Relaxed point defects in Ba3Lu2O6 (I4/mmm)

Each is one defect in a periodic cell, named by the atoms that it adds and removes. Nearby atoms may have rearranged, and its site needn't be the most stable one. Unless it was free, the lattice is the bulk crystal's, which may come from another functional.

O in place of one Lu atom (Ba15Lu9O31, charge -3), loosely relaxed in r2SCAN:
55
Lattice="8.5913 -4.2956 0 -4.2956 -8.5913 0 -2.1478 -2.1478 -10.7214" pbc="T T T"
Ba -2.152 -10.746 -10.663
Ba 2.25 -6.512 -10.697
O -0.002 -6.439 -9.088
O 4.292 -10.732 -9.045
O -2.158 -8.583 -8.896
O 2.157 -4.302 -8.919
O 2.135 -12.903 -8.835
O 2.141 -8.606 -8.838
O 4.277 -6.478 -8.795
O -2.15 -4.303 -8.788
O -4.267 -10.743 -8.69
O -0.029 -10.727 -8.72
Lu -0.014 -12.882 -8.482
Lu -0.009 -8.556 -8.546
Lu 4.269 -8.647 -8.484
Lu -4.295 -8.549 -8.532
Lu 0.025 -4.34 -8.514
Ba 6.438 -6.447 -7.012
Ba 2.148 -10.763 -6.758
Ba -2.148 -10.778 -6.749
Ba -2.141 -6.442 -6.724
Ba 2.135 -6.41 -6.69
O 4.229 -8.895 -6.451
O -0.032 -8.408 -6.492
O -4.264 -8.288 -6.492
O 0.109 -4.446 -6.446
O 4.206 -4.349 -6.416
O 5.911 -6.97 -4.516
O 6.993 -5.957 -4.518
O -2.206 -10.197 -4.29
O 2.227 -6.981 -4.257
O 2.049 -10.699 -4.191
O -2.112 -6.532 -4.168
Ba -0.01 -8.577 -3.951
Ba -4.237 -8.488 -3.851
Ba 4.233 -8.71 -3.818
Ba -0.396 -3.922 -3.653
Ba 4.684 -4.718 -3.636
O 2.134 -4.301 -2.479
Lu 2.05 -6.45 -2.255
Lu 2.238 -2.153 -2.28
Lu 2.103 -10.705 -2.115
Lu -2.14 -6.5 -2.095
O 4.278 -10.758 -1.795
O -2.169 -4.441 -1.717
O 6.436 -4.161 -1.658
O -0.014 -10.758 -1.629
O -2.12 -8.609 -1.577
O 2.085 -8.599 -1.608
O -0.013 -6.437 -1.642
O 4.018 -6.378 -1.573
O 0.256 -2.211 -1.618
Ba 4.35 -8.483 -0.102
Ba 8.49 -4.437 -0.117
Ba -0.083 -4.228 -0.023

O in place of one Lu atom (Ba15Lu9O31, charge -5), relaxed in r2SCAN:
55
Lattice="8.5913 -4.2956 0 -4.2956 -8.5913 0 -2.1478 -2.1478 -10.7214" pbc="T T T"
Ba -2.144 -10.742 -10.644
O 4.291 -10.739 -9.17
O -2.108 -8.555 -8.981
O 2.102 -8.631 -9.007
O 2.144 -4.327 -8.947
O 2.144 -12.889 -8.777
O -0.045 -10.767 -8.754
O -4.241 -10.709 -8.766
O 4.243 -6.507 -8.755
O 0.015 -6.434 -8.82
O -2.162 -4.317 -8.757
Lu -4.233 -8.51 -8.568
Lu -0.034 -12.925 -8.49
Lu 4.21 -8.689 -8.525
Lu -0.002 -8.598 -8.517
Lu 0.029 -4.292 -8.49
Ba 6.457 -6.439 -6.909
Ba 2.099 -10.911 -6.701
Ba -2.151 -10.778 -6.694
Ba 2.146 -6.422 -6.703
Ba -2.106 -6.339 -6.717
O 3.934 -9.09 -6.555
O -3.977 -8.146 -6.583
O -0.002 -8.571 -6.462
O 0.181 -4.275 -6.439
O 4.109 -4.343 -6.435
O 5.577 -7.4 -4.816
O 7.272 -5.466 -4.779
O 1.938 -10.764 -4.151
O -2.112 -10.34 -4.228
O 2.083 -6.845 -4.243
O -1.935 -6.489 -4.169
Ba 4.025 -8.798 -3.859
Ba 0 -8.599 -3.899
Ba -4.027 -8.385 -3.857
Ba 5.004 -5.042 -3.767
Ba -0.739 -3.537 -3.776
Lu 2.043 -6.413 -2.218
Lu 2.233 -2.173 -2.198
Lu 2.075 -10.75 -2.085
Lu -2.084 -6.447 -2.101
O 2.142 -4.293 -1.818
O 4.292 -10.762 -1.744
O 2.061 -8.594 -1.652
O 4.071 -6.476 -1.702
O -2.131 -4.414 -1.689
O -0.009 -10.707 -1.567
O -2.093 -8.598 -1.596
O -0.009 -6.479 -1.557
O 0.206 -2.104 -1.645
O 6.412 -4.163 -1.523
Ba 4.352 -8.508 -0.145
Ba 4.298 -4.395 -0.058
Ba 8.516 -4.395 -0.075
Ba -0.028 -4.203 -0.088

O in place of one Lu atom (Ba15Lu9O31, charge -2, atomic moments summing to 0.9 μB), loosely relaxed in r2SCAN:
55
Lattice="8.5913 -4.2956 0 -4.2956 -8.5913 0 -2.1478 -2.1478 -10.7214" pbc="T T T"
Ba 2.236 -6.521 -10.677
Ba -2.157 -10.745 -10.633
O 4.294 -10.732 -9.067
O 0.001 -6.438 -9.076
O 2.137 -12.905 -8.868
O -2.156 -8.579 -8.901
O 2.16 -4.306 -8.906
O -0.022 -10.73 -8.781
O 2.142 -8.607 -8.841
O 4.285 -6.477 -8.813
O -2.151 -4.301 -8.794
O -4.277 -10.743 -8.743
Lu -0.007 -12.883 -8.479
Lu 4.269 -8.65 -8.482
Lu -0.007 -8.56 -8.545
Lu -4.294 -8.546 -8.541
Lu 0.021 -4.337 -8.512
Ba 6.444 -6.44 -6.997
Ba -2.14 -10.772 -6.753
Ba 2.148 -10.769 -6.734
Ba -2.153 -6.441 -6.708
Ba 2.136 -6.416 -6.7
O -0.031 -8.431 -6.489
O -4.263 -8.306 -6.498
O 4.221 -8.903 -6.449
O 0.098 -4.42 -6.441
O 4.244 -4.332 -6.414
O 5.909 -6.973 -4.509
O 6.991 -5.963 -4.502
O -2.207 -10.243 -4.284
O 2.06 -10.715 -4.159
O 2.22 -6.931 -4.25
O -2.111 -6.517 -4.141
Ba -0.011 -8.583 -3.952
Ba 4.22 -8.704 -3.823
Ba -4.24 -8.492 -3.85
Ba 4.677 -4.712 -3.683
Ba -0.377 -3.935 -3.719
O 2.123 -4.3 -2.436
Lu 2.25 -2.166 -2.278
Lu 2.034 -6.44 -2.246
Lu 2.108 -10.713 -2.092
Lu -2.148 -6.49 -2.075
O -2.16 -4.43 -1.756
O 4.278 -10.751 -1.738
O -2.113 -8.601 -1.663
O 2.07 -8.598 -1.678
O 6.431 -4.168 -1.681
O -0.009 -10.76 -1.609
O -0.027 -6.435 -1.621
O 3.994 -6.405 -1.555
O 0.276 -2.178 -1.604
Ba 4.338 -8.498 -0.059
Ba 8.493 -4.416 -0.083
Ba -0.061 -4.225 -0.002

O in place of one Lu atom (Ba15Lu9O31, charge -4, atomic moments summing to 0.9 μB), loosely relaxed in r2SCAN:
55
Lattice="8.5913 -4.2956 0 -4.2956 -8.5913 0 -2.1478 -2.1478 -10.7214" pbc="T T T"
Ba -2.148 -10.742 -10.653
O 4.297 -10.736 -9.115
O 2.12 -8.626 -8.952
O 2.146 -4.325 -8.954
O -2.125 -8.559 -8.941
O 0.009 -6.441 -8.865
O 2.141 -12.887 -8.787
O -0.039 -10.754 -8.788
O -4.252 -10.72 -8.763
O 4.257 -6.493 -8.762
O -2.158 -4.311 -8.765
Lu -4.255 -8.528 -8.559
Lu -0.03 -12.903 -8.496
Lu 4.234 -8.669 -8.511
Lu -0.004 -8.594 -8.525
Lu 0.029 -4.308 -8.496
Ba 6.461 -6.435 -6.994
Ba -2.127 -6.404 -6.751
Ba -2.143 -10.797 -6.712
Ba 2.116 -10.826 -6.743
Ba 2.137 -6.403 -6.718
O 4.059 -9.005 -6.503
O -0.002 -8.568 -6.467
O -4.099 -8.217 -6.54
O 0.168 -4.31 -6.441
O 4.127 -4.312 -6.437
O 5.696 -7.202 -4.697
O 7.163 -5.689 -4.666
O 2.028 -10.743 -4.17
O -2.166 -10.324 -4.242
O 2.139 -6.856 -4.25
O -2.026 -6.53 -4.185
Ba -0.003 -8.597 -3.912
Ba -4.106 -8.426 -3.86
Ba 4.092 -8.749 -3.833
Ba 4.869 -4.897 -3.699
Ba -0.586 -3.69 -3.711
Lu 2.048 -6.423 -2.222
Lu 2.226 -2.165 -2.211
Lu 2.091 -10.725 -2.097
Lu -2.106 -6.476 -2.109
O 2.141 -4.294 -1.875
O 4.289 -10.761 -1.769
O 2.084 -8.589 -1.658
O 4.076 -6.462 -1.694
O -2.137 -4.434 -1.706
O 0.198 -2.125 -1.654
O -0.006 -10.702 -1.61
O -2.12 -8.606 -1.603
O -0.016 -6.482 -1.593
O 6.406 -4.154 -1.57
Ba 4.361 -8.495 -0.129
Ba 8.498 -4.411 -0.094
Ba -0.028 -4.214 -0.072
Ba 4.303 -4.388 -0.046

Ba in place of one O atom (Ba16Lu10O29, charge +2), loosely relaxed in r2SCAN:
55
Lattice="8.5913 -4.2956 0 -4.2956 -8.5913 0 -2.1478 -2.1478 -10.7214" pbc="T T T"
Ba -2.074 -10.735 -10.703
Ba 2.14 -6.452 -10.712
Ba 2.199 -10.77 -10.605
O -4.221 -10.732 -8.958
O -2.137 -8.574 -9.044
O 2.161 -8.545 -8.963
O -0.05 -6.453 -9.032
O 2.201 -4.4 -8.987
O 2.159 -12.932 -8.893
O 0.031 -10.772 -8.923
O 4.315 -10.724 -8.905
O -2.151 -4.23 -8.934
Lu 0.027 -4.293 -8.694
Lu -0.035 -8.654 -8.64
Lu -4.229 -8.547 -8.593
Lu 0.018 -12.889 -8.396
Lu 4.306 -8.592 -8.427
O 4.312 -6.446 -8.158
Ba 1.644 -6.475 -7.009
Ba -1.671 -2.157 -7.028
Ba -2.087 -10.701 -6.756
Ba -2.177 -6.457 -6.776
Ba 2.181 -10.741 -6.712
O -0.069 -8.588 -6.565
O 0.016 -4.304 -6.611
O -4.179 -8.613 -6.519
O 0.012 -12.584 -6.332
O 4.322 -8.89 -6.348
Ba 4.247 -6.445 -5.375
O 1.854 -6.47 -4.36
O -2.053 -10.593 -4.156
O 2.192 -10.727 -4.057
O -2.113 -6.579 -4.127
Ba -4.172 -8.578 -3.884
Ba -0.001 -8.555 -3.93
Ba 0.062 -4.351 -3.91
Ba 4.363 -9.06 -3.661
Ba 4.356 -3.805 -3.691
O 4.338 -6.413 -2.616
Lu 2.193 -6.44 -2.289
Lu 6.446 -6.441 -2.204
Lu -2.05 -6.496 -2.052
Lu 2.142 -2.109 -2.093
Lu 2.19 -10.709 -1.979
O 0.002 -2.143 -1.927
O 0.069 -6.434 -1.789
O -2.164 -4.294 -1.834
O 2.246 -4.299 -1.781
O 4.35 -10.789 -1.655
O 0.032 -10.677 -1.69
O 2.292 -8.539 -1.712
O 6.413 -4.305 -1.663
O -2.146 -8.605 -1.608
Ba -0.009 -4.268 -0.026
Ba 0.003 -0.02 -0.005

Ba in place of one O atom (Ba16Lu10O29, charge +4), loosely relaxed in r2SCAN:
55
Lattice="8.5913 -4.2956 0 -4.2956 -8.5913 0 -2.1478 -2.1478 -10.7214" pbc="T T T"
Ba -2.085 -10.75 -10.7
Ba -6.395 -10.67 -10.681
Ba -2.121 -6.495 -10.689
Ba 2.055 -6.346 -10.662
Ba 2.178 -10.841 -10.547
O 2.174 -8.532 -9.095
O -2.199 -4.215 -9.086
O -2.126 -8.588 -9.031
O -0.094 -6.447 -8.969
O 2.161 -12.965 -8.881
O 0.019 -10.792 -8.929
O -4.254 -10.717 -8.932
O 4.322 -10.725 -8.887
O 2.149 -4.376 -8.895
Lu -0.034 -4.273 -8.666
Lu -0.01 -8.679 -8.641
Lu -4.212 -8.535 -8.564
Lu 0.002 -12.9 -8.382
Lu 4.287 -8.586 -8.446
O 4.293 -6.449 -8.114
Ba 1.574 -6.46 -7.019
Ba -1.688 -2.097 -7.032
Ba -2.066 -10.685 -6.773
Ba -2.175 -6.435 -6.772
Ba 2.176 -10.738 -6.675
O 0.015 -8.636 -6.569
O -0.155 -4.309 -6.588
O -4.219 -8.658 -6.495
O 4.352 -8.894 -6.354
O 0.111 -12.613 -6.325
Ba 4.201 -6.471 -5.414
O 1.896 -6.421 -4.348
O -1.894 -10.551 -4.199
O -2.083 -6.499 -4.086
O 2.261 -10.868 -4.002
Ba 0.027 -8.556 -3.907
Ba -4.126 -8.453 -3.914
Ba 0.038 -4.459 -3.932
Ba 4.337 -3.767 -3.726
Ba 4.355 -9.096 -3.641
O 4.568 -6.412 -2.855
O -0.168 -2.124 -2.547
Lu 2.251 -6.441 -2.288
Lu 2.069 -2.098 -2.182
Lu -2.019 -6.485 -2.009
Lu 2.178 -10.742 -1.932
Lu 6.437 -6.443 -1.875
O 2.346 -8.551 -1.773
O 0.132 -6.459 -1.816
O 2.224 -4.286 -1.819
O 4.359 -10.8 -1.675
O -0.013 -10.66 -1.731
O -2.188 -8.614 -1.647
O -2.161 -4.28 -1.649
O 6.393 -4.338 -1.376

Ba in place of one O atom (Ba16Lu10O29, charge +3, atomic moments summing to 0.3 μB), loosely relaxed in r2SCAN:
55
Lattice="8.5913 -4.2956 0 -4.2956 -8.5913 0 -2.1478 -2.1478 -10.7214" pbc="T T T"
Ba -2.072 -10.734 -10.702
Ba 2.113 -6.412 -10.683
Ba 2.183 -10.803 -10.58
O -4.231 -10.723 -8.953
O -2.132 -8.575 -9.038
O 2.169 -8.54 -9.024
O -0.066 -6.445 -9.003
O 2.183 -4.388 -8.951
O -2.17 -4.214 -8.964
O 2.157 -12.952 -8.894
O 0.028 -10.778 -8.92
O 4.316 -10.72 -8.918
Lu 0.008 -4.28 -8.675
Lu -0.026 -8.66 -8.64
Lu -4.223 -8.539 -8.59
Lu 0.012 -12.895 -8.389
Lu 4.295 -8.591 -8.423
O 4.295 -6.449 -8.131
Ba -1.683 -2.13 -7.052
Ba 1.618 -6.466 -7.014
Ba -2.075 -10.695 -6.768
Ba -2.172 -6.455 -6.78
Ba 2.172 -10.75 -6.7
O -0.042 -8.596 -6.564
O -0.037 -4.291 -6.591
O -4.197 -8.626 -6.513
O 0.046 -12.602 -6.324
O 4.315 -8.892 -6.343
Ba 4.219 -6.457 -5.383
O 1.852 -6.433 -4.358
O -2.025 -10.594 -4.159
O -2.12 -6.561 -4.111
O 2.227 -10.811 -4.037
Ba -4.119 -8.547 -3.897
Ba 0.005 -8.547 -3.919
Ba 0.089 -4.376 -3.914
Ba 4.338 -9.093 -3.666
Ba 4.327 -3.776 -3.71
O 4.376 -6.414 -2.731
Lu 2.22 -6.444 -2.289
Lu 6.443 -6.437 -2.167
Lu 2.14 -2.103 -2.1
Lu 2.19 -10.739 -1.962
Lu -2.035 -6.479 -2.035
O -0.016 -2.138 -2.044
O 2.306 -8.557 -1.753
O 0.09 -6.422 -1.805
O -2.182 -4.26 -1.786
O 2.253 -4.299 -1.789
O 4.355 -10.802 -1.662
O 0.032 -10.675 -1.696
O -2.137 -8.595 -1.627
O 6.395 -4.35 -1.561
Ba -4.267 -8.597 -0.003
Ba 0.008 -4.28 -0.007

Ba in place of one Lu atom (Ba16Lu9O30, charge -1), loosely relaxed in r2SCAN:
55
Lattice="8.5913 -4.2956 0 -4.2956 -8.5913 0 -2.1478 -2.1478 -10.7214" pbc="T T T"
Ba -6.264 -10.643 -10.653
O 0.021 -10.757 -9.164
O 4.318 -10.735 -9.13
O 2.125 -4.321 -9.055
O -2.109 -8.618 -8.956
O 2.159 -8.576 -8.955
O -4.217 -10.714 -8.877
O 2.161 -12.875 -8.797
O -0.022 -6.47 -8.817
O -2.157 -4.269 -8.719
Lu -0.034 -12.894 -8.622
Lu 0.028 -8.668 -8.566
Lu -4.243 -8.536 -8.592
Lu 0.002 -4.293 -8.557
Lu 4.271 -8.639 -8.465
O 4.291 -6.467 -8.384
Ba -2.126 -6.439 -6.876
Ba 2.094 -6.44 -6.86
Ba 6.509 -6.409 -6.907
Ba 2.125 -10.831 -6.757
Ba -2.169 -10.732 -6.834
O -0.21 -12.559 -6.576
O -4.154 -8.416 -6.552
O 0.052 -8.815 -6.498
O 0.14 -4.311 -6.506
O 4.197 -9.051 -6.434
O 5.882 -6.45 -4.521
O -2.611 -10.694 -4.277
O -1.951 -6.562 -4.294
O 2.041 -6.464 -4.287
O 2.166 -11.401 -4.196
Ba -4.098 -8.412 -4.053
Ba 4.219 -4.348 -4.085
Ba 0.038 -4.337 -3.958
Ba 0.03 -8.558 -3.926
Ba 4.372 -8.487 -3.916
Lu 2.17 -10.776 -2.191
Lu 2.116 -6.457 -2.207
Lu -2.075 -6.429 -2.22
Ba 6.55 -6.133 -2.151
Lu 2.15 -2.135 -2.245
O -0.009 -10.748 -2.08
O 4.369 -10.735 -1.968
O 2.128 -8.636 -2.01
O 2.11 -4.295 -1.99
O -2.065 -8.57 -1.856
O -2.048 -4.337 -1.888
O 0.032 -6.469 -1.691
O 4.126 -6.441 -1.578
O 0.298 -2.086 -1.263
O 6.448 -3.808 -0.86
Ba 0.019 -8.63 -0.052
Ba 4.328 -8.591 -0.074
Ba 0.028 -4.309 -0.011
Ba 4.12 -4.289 -0.006

Lu in place of one O atom (Ba15Lu11O29, charge +3), loosely relaxed in r2SCAN:
55
Lattice="8.5913 -4.2956 0 -4.2956 -8.5913 0 -2.1478 -2.1478 -10.7214" pbc="T T T"
Ba -2.083 -10.747 -10.669
Ba 2.199 -6.427 -10.702
Ba 2.223 -10.82 -10.54
O -2.17 -8.55 -9.095
O 4.308 -6.421 -9.053
O -0.027 -6.441 -9.028
O -4.279 -10.72 -8.929
O 2.128 -8.595 -8.877
O -2.165 -4.267 -8.888
O 2.173 -4.35 -8.922
O 2.154 -12.867 -8.736
O 0.008 -10.806 -8.595
O 4.282 -10.672 -8.566
Lu -0.073 -8.637 -8.612
Lu 0 -4.274 -8.64
Lu -4.245 -8.557 -8.507
Lu 4.3 -8.488 -8.453
Lu -0.007 -12.981 -8.378
Ba 1.751 -6.458 -7.053
Ba 6.759 -6.459 -6.935
Ba -2.179 -10.717 -6.762
Ba 2.164 -10.666 -6.801
Ba -2.102 -6.447 -6.792
O -0.147 -8.416 -6.557
O -0.001 -4.307 -6.562
O -4.115 -8.786 -6.46
O 4.237 -8.167 -6.328
O 4.23 -4.777 -6.279
Lu 4.099 -6.482 -5.05
O 2.056 -6.513 -4.404
O -1.957 -10.616 -4.164
O 2.155 -10.593 -4.097
O -2.181 -6.564 -4.124
Ba -0.006 -8.531 -3.956
Ba -4.164 -8.615 -3.861
Ba 0.096 -4.356 -3.91
Ba 4.428 -3.762 -3.752
Ba 4.415 -9.124 -3.703
O 4.362 -6.442 -2.879
Lu 2.227 -6.458 -2.271
Lu 6.45 -6.464 -2.301
Lu 2.179 -2.126 -2.104
Lu 2.205 -10.685 -2.006
Lu -2.039 -6.506 -2.047
O 0.014 -2.18 -1.993
O 0.101 -6.427 -1.926
O 6.416 -4.312 -1.904
O -2.202 -4.295 -1.755
O 2.285 -4.332 -1.822
O 0.064 -10.683 -1.659
O 4.355 -10.793 -1.64
O -2.094 -8.615 -1.644
O 2.364 -8.511 -1.577
Ba 0.004 -4.254 -0.021
Ba 8.567 -4.333 -0.008

Lu in place of one O atom (Ba15Lu11O29, charge +5), loosely relaxed in r2SCAN:
55
Lattice="8.5913 -4.2956 0 -4.2956 -8.5913 0 -2.1478 -2.1478 -10.7214" pbc="T T T"
Ba -2.149 -10.776 -10.616
Ba -2.177 -6.41 -10.634
Ba 6.419 -6.416 -10.629
Ba 2.14 -6.342 -10.588
Ba 2.153 -10.87 -10.439
O -2.183 -8.556 -9.098
O 2.097 -8.573 -8.973
O 4.272 -6.423 -8.973
O -2.212 -4.263 -8.957
O -4.305 -10.711 -8.909
O -0.089 -6.428 -8.938
O 2.114 -4.327 -8.847
O 2.144 -12.915 -8.73
O -0.022 -10.799 -8.656
O 4.274 -10.684 -8.62
Lu -0.089 -8.638 -8.594
Lu -0.063 -4.254 -8.595
Lu -4.254 -8.556 -8.486
Lu 4.254 -8.503 -8.469
Lu -0.031 -12.961 -8.391
Ba 1.654 -6.448 -7.016
Ba 6.811 -6.398 -6.866
Ba -2.156 -6.452 -6.76
Ba -2.153 -10.715 -6.741
Ba 2.14 -10.648 -6.75
O -0.113 -8.452 -6.523
O -0.102 -4.294 -6.506
O -4.161 -8.785 -6.423
O 4.113 -8.311 -6.359
O 4.233 -4.663 -6.306
Lu 4.102 -6.495 -5.318
O -1.874 -10.639 -4.151
O 2.326 -6.444 -4.215
O 2.167 -10.699 -4.052
O -2.234 -6.469 -4.079
O 5.806 -6.544 -4.134
Ba -0.058 -8.584 -3.914
Ba -4.155 -8.547 -3.85
Ba 0.067 -4.382 -3.929
Ba 4.333 -9.065 -3.686
Ba 4.403 -3.83 -3.749
Lu 6.542 -6.471 -2.174
O -0.005 -2.239 -2.223
Lu 2.062 -6.446 -2.133
Lu 2.183 -2.13 -2.1
Lu 2.169 -10.719 -1.96
Lu -2.118 -6.475 -1.998
O 0.039 -6.394 -1.933
O 2.35 -4.362 -1.776
O 0.039 -10.656 -1.665
O -2.15 -8.605 -1.682
O 6.295 -4.393 -1.743
O 4.308 -10.813 -1.646
O 2.398 -8.495 -1.633
O 6.265 -8.514 -1.608

Lu in place of one O atom (Ba15Lu11O29, charge +4, atomic moments summing to 0.4 μB), relaxed in r2SCAN:
55
Lattice="8.5913 -4.2956 0 -4.2956 -8.5913 0 -2.1478 -2.1478 -10.7214" pbc="T T T"
Ba -2.169 -6.401 -10.665
Ba 6.412 -6.443 -10.679
Ba -2.138 -10.772 -10.637
Ba 2.119 -6.392 -10.618
Ba 2.146 -10.815 -10.501
O -2.171 -8.565 -9.102
O 4.279 -6.432 -9.041
O -4.278 -10.722 -8.908
O -0.064 -6.44 -8.938
O -2.183 -4.261 -8.924
O 2.152 -12.898 -8.776
O 2.104 -8.58 -8.825
O 2.142 -4.335 -8.844
O -0.014 -10.801 -8.599
O 4.278 -10.672 -8.647
Lu -0.026 -4.282 -8.59
Lu -0.084 -8.629 -8.55
Lu -4.25 -8.546 -8.523
Lu 4.275 -8.495 -8.451
Lu -0.017 -12.978 -8.402
Ba 1.709 -6.454 -6.95
Ba 6.826 -6.421 -6.939
Ba 2.148 -10.693 -6.783
Ba -2.179 -10.708 -6.749
Ba -2.158 -6.445 -6.747
O -4.168 -8.741 -6.456
O -0.166 -8.412 -6.485
O -0.048 -4.306 -6.499
O 4.233 -8.254 -6.343
O 4.307 -4.712 -6.31
Lu 4.26 -6.494 -5.23
O 6.114 -6.572 -4.24
O 2.401 -6.475 -4.241
O 2.12 -10.681 -4.072
O -1.997 -10.643 -4.137
O -2.29 -6.494 -4.096
Ba -4.238 -8.573 -3.856
Ba -0.074 -8.582 -3.882
Ba -0.02 -4.311 -3.872
Ba 4.287 -9.068 -3.659
Ba 4.314 -3.817 -3.726
Lu 6.425 -6.462 -2.171
Lu 2.134 -6.445 -2.158
Lu 2.113 -2.118 -2.076
Lu 2.131 -10.728 -1.977
Lu -2.118 -6.481 -2.022
O 0.05 -6.412 -1.994
O -0.071 -2.175 -2.013
O 2.226 -4.319 -1.785
O 6.302 -4.344 -1.799
O 4.285 -10.8 -1.659
O -0.013 -10.683 -1.673
O -2.147 -8.597 -1.658
O 2.288 -8.534 -1.614
O -2.273 -4.274 -1.649

Lu in place of one Ba atom (Ba14Lu11O30, charge +1), loosely relaxed in r2SCAN:
55
Lattice="8.5913 -4.2956 0 -4.2956 -8.5913 0 -2.1478 -2.1478 -10.7214" pbc="T T T"
Ba 2.152 -10.722 -10.688
Ba 2.153 -6.428 -10.684
O -2.229 -4.054 -9.472
O -4.58 -10.659 -9.436
O -0.008 -10.679 -9.054
O -2.167 -8.626 -9.059
O 4.331 -10.722 -8.987
O 2.025 -4.185 -8.98
O 2.147 -8.546 -8.89
O -0.111 -6.364 -8.903
Lu -4.341 -8.605 -8.675
O 4.175 -6.364 -8.679
Lu -0.128 -4.188 -8.687
Lu -0.031 -8.564 -8.567
Lu 4.33 -8.526 -8.639
Lu -0.045 -12.812 -8.533
O 2.097 -12.735 -8.536
Ba 2.083 -6.34 -6.895
Ba -2.152 -10.709 -6.813
Ba 2.19 -10.682 -6.819
Ba -2.215 -6.501 -6.812
Ba 6.389 -6.371 -6.841
O -4.113 -8.714 -6.61
O 4.536 -8.695 -6.573
O -0.216 -4.077 -6.608
O -0.04 -8.653 -6.493
O 4.036 -4.136 -6.475
O 2.237 -6.494 -4.286
O -2.201 -10.775 -4.243
O -2.342 -6.558 -4.2
O 6.435 -6.217 -4.186
O 2.447 -10.908 -4.137
Ba -4.248 -8.665 -4.07
Ba 4.341 -8.605 -4
Ba -0.025 -4.295 -3.97
Ba 4.301 -4.321 -3.969
Ba 0.063 -8.657 -3.911
Lu 2.184 -6.493 -2.219
Lu 2.207 -2.222 -2.198
Lu 2.285 -10.845 -2.06
Lu -2.169 -6.5 -2.139
Lu 6.462 -6.416 -2.119
O -0.006 -6.554 -1.963
O -2.129 -4.309 -1.955
O 0.094 -10.823 -1.914
O 2.278 -8.675 -1.876
O 2.106 -4.345 -1.843
O -2.265 -8.683 -1.698
O 4.328 -6.387 -1.743
O 0.059 -2.043 -1.724
O 4.39 -10.974 -1.268
O 6.69 -4.363 -1.314
Lu 0.2 -0.215 -0.354
Ba -0.011 -4.32 -0.051
Ba 0.019 -8.594 -0.047

F in place of one O atom (Ba15FLu10O29, charge +1), loosely relaxed in r2SCAN:
55
Lattice="8.5913 -4.2956 0 -4.2956 -8.5913 0 -2.1478 -2.1478 -10.7214" pbc="T T T"
Ba -2.14 -10.744 -10.718
Ba 2.137 -10.744 -10.712
Ba -2.129 -6.453 -10.707
Ba 2.142 -6.437 -10.708
O 2.153 -8.591 -8.953
O 2.154 -12.904 -8.931
O -4.303 -10.742 -8.918
O 0.007 -10.746 -8.927
O 4.298 -10.742 -8.937
O -2.142 -8.599 -8.928
O 0.003 -6.449 -8.928
O 4.314 -6.449 -8.932
O -2.147 -4.287 -8.931
O 2.152 -4.303 -8.92
Lu -0.001 -12.887 -8.542
Lu -4.282 -8.587 -8.538
Lu 0.006 -8.599 -8.536
Lu 4.291 -8.602 -8.538
Lu 0.009 -4.307 -8.544
Ba 6.448 -6.446 -6.954
Ba 2.13 -10.756 -6.811
Ba -2.148 -10.726 -6.812
Ba 2.162 -6.463 -6.807
Ba -2.12 -6.437 -6.818
O -4.306 -8.617 -6.47
O 0.02 -8.595 -6.472
O 4.31 -8.568 -6.469
O -0.032 -4.281 -6.476
O 4.335 -4.321 -6.473
F 6.458 -6.445 -4.298
O -2.104 -10.797 -4.226
O 2.198 -10.689 -4.226
O -2.203 -6.492 -4.234
O 2.09 -6.39 -4.222
Ba 4.228 -8.67 -3.889
Ba 0.002 -8.593 -3.901
Ba -4.216 -8.517 -3.901
Ba 0.079 -4.375 -3.904
Ba 4.224 -4.223 -3.9
Lu 2.141 -10.748 -2.161
Lu 2.157 -6.452 -2.155
Lu -2.136 -6.434 -2.17
Lu 6.445 -6.445 -2.168
Lu 2.141 -2.143 -2.161
O 4.32 -6.444 -1.855
O -0.003 -10.746 -1.794
O 4.3 -10.74 -1.788
O -2.15 -8.587 -1.804
O 2.156 -8.598 -1.799
O 0.005 -6.438 -1.788
O -2.142 -4.275 -1.844
O 2.154 -4.297 -1.787
O 6.446 -4.318 -1.84
O -0.019 -2.15 -1.831
Ba -4.286 -8.592 -0.014

F in place of one O atom (Ba15FLu10O29, atomic moments summing to 0.4 μB), relaxed in r2SCAN:
55
Lattice="8.5913 -4.2956 0 -4.2956 -8.5913 0 -2.1478 -2.1478 -10.7214" pbc="T T T"
Ba -2.142 -10.745 -10.706
Ba 2.177 -10.722 -10.702
Ba 2.179 -6.467 -10.699
Ba -2.164 -6.432 -10.701
O 2.162 -12.902 -8.955
O -4.306 -10.767 -8.951
O 0.017 -10.727 -8.921
O -2.164 -8.592 -8.944
O 0.006 -6.445 -8.943
O 4.325 -6.413 -8.885
O -2.109 -4.298 -8.886
O 2.177 -4.309 -8.899
O 4.295 -10.772 -8.799
O 2.127 -8.585 -8.848
Lu 4.304 -8.592 -8.628
Lu 0.025 -12.866 -8.529
Lu -4.297 -8.627 -8.523
Lu -0.021 -8.585 -8.54
Lu 0.031 -4.311 -8.529
Ba 6.431 -6.488 -6.918
Ba -2.142 -10.739 -6.786
Ba 2.162 -10.71 -6.822
Ba 2.197 -6.478 -6.819
Ba -2.161 -6.422 -6.821
O -4.311 -8.728 -6.454
O -0.048 -8.595 -6.478
O 4.355 -8.504 -6.499
O -0.019 -4.263 -6.459
O 4.379 -4.298 -6.458
O -1.996 -10.816 -4.225
O 2.215 -10.559 -4.238
O -2.21 -6.569 -4.241
F 6.44 -6.478 -4.246
O 2.023 -6.419 -4.232
Ba -4.251 -8.57 -3.88
Ba 0.004 -8.588 -3.927
Ba 4.267 -8.626 -3.902
Ba 0.048 -4.342 -3.876
Ba 4.272 -4.264 -3.874
Lu 2.166 -10.707 -2.173
Lu -2.152 -6.475 -2.175
Lu 2.128 -6.448 -2.164
Lu 2.188 -2.167 -2.162
Lu 6.448 -6.453 -2.003
O 4.287 -6.434 -1.972
O -2.149 -4.317 -1.977
O 6.464 -4.285 -2.027
O 0.025 -2.162 -1.987
O -2.145 -8.623 -1.78
O -0.019 -6.44 -1.761
O 0.037 -10.759 -1.745
O 4.302 -10.743 -1.747
O 2.167 -8.57 -1.733
O 2.154 -4.306 -1.746
Ba -0.009 -0.03 -0.007
